Relaxed point defects in Ir2CoTc5 (Amm2)

Each is one defect in a periodic cell, named by the atoms that it adds and removes. Nearby atoms may have rearranged, and its site needn't be the most stable one. Unless it was free, the lattice is the bulk crystal's, which may come from another functional.

One Co vacancy (Co7Ir16Tc40, net moment 0.7 μB), relaxed in r2SCAN:
63
Lattice="-8.5466 2.7167 4.7266 -8.5466 -2.7167 -4.7266 0 -10.861 -0.0034" pbc="T T T"
Tc -8.547 -12.238 -3.965
Tc -8.547 -9.506 -3.958
Tc -8.547 -6.792 -3.958
Tc -8.547 -4.06 -3.961
Tc -10.686 -8.145 -3.185
Tc -6.407 -8.145 -3.185
Tc -10.694 -2.715 -3.177
Tc -6.399 -2.715 -3.177
Ir -10.689 -10.864 -3.1
Ir -6.405 -10.864 -3.1
Ir -10.689 -5.428 -3.095
Ir -6.404 -5.428 -3.095
Ir -12.832 -8.132 -1.554
Ir -8.547 -8.144 -1.552
Ir -4.261 -8.132 -1.554
Ir -8.547 -2.718 -1.551
Co -12.819 -10.862 -1.545
Co -8.547 -10.86 -1.543
Co -4.274 -10.862 -1.545
Co -12.814 -5.43 -1.535
Co -8.547 -5.434 -1.546
Co -4.279 -5.43 -1.535
Ir -12.835 -2.73 -1.548
Ir -4.258 -2.73 -1.548
Tc -14.949 -9.58 -0.8
Tc -10.687 -9.571 -0.806
Tc -6.406 -9.571 -0.806
Tc -2.144 -9.58 -0.8
Tc -14.994 -6.696 -0.824
Tc -10.688 -6.717 -0.803
Tc -6.405 -6.717 -0.803
Tc -2.099 -6.696 -0.824
Tc -14.995 -4.163 -0.823
Tc -2.098 -4.163 -0.823
Tc -10.685 -4.143 -0.805
Tc -6.408 -4.143 -0.805
Tc -14.95 -1.28 -0.796
Tc -10.686 -1.287 -0.805
Tc -6.407 -1.287 -0.805
Tc -2.143 -1.28 -0.796
Tc -12.832 -6.767 0.749
Tc -4.261 -6.767 0.749
Tc -12.818 -9.524 0.757
Tc -8.547 -9.52 0.751
Tc -4.275 -9.524 0.757
Tc -8.547 -6.774 0.751
Tc -12.831 -4.092 0.753
Tc -8.547 -4.09 0.759
Tc -4.262 -4.092 0.753
Tc -12.816 -1.343 0.764
Tc -8.547 -1.341 0.761
Tc -4.277 -1.343 0.764
Tc -10.679 -5.427 1.543
Tc -6.414 -5.427 1.543
Tc -10.675 0 1.547
Tc -6.418 0 1.547
Ir -10.693 -8.143 1.621
Ir -6.4 -8.143 1.621
Ir -10.685 -2.716 1.633
Ir -6.408 -2.716 1.633
Co -8.547 -8.143 3.183
Ir -8.547 -5.479 3.174
Ir -8.547 0.05 3.178
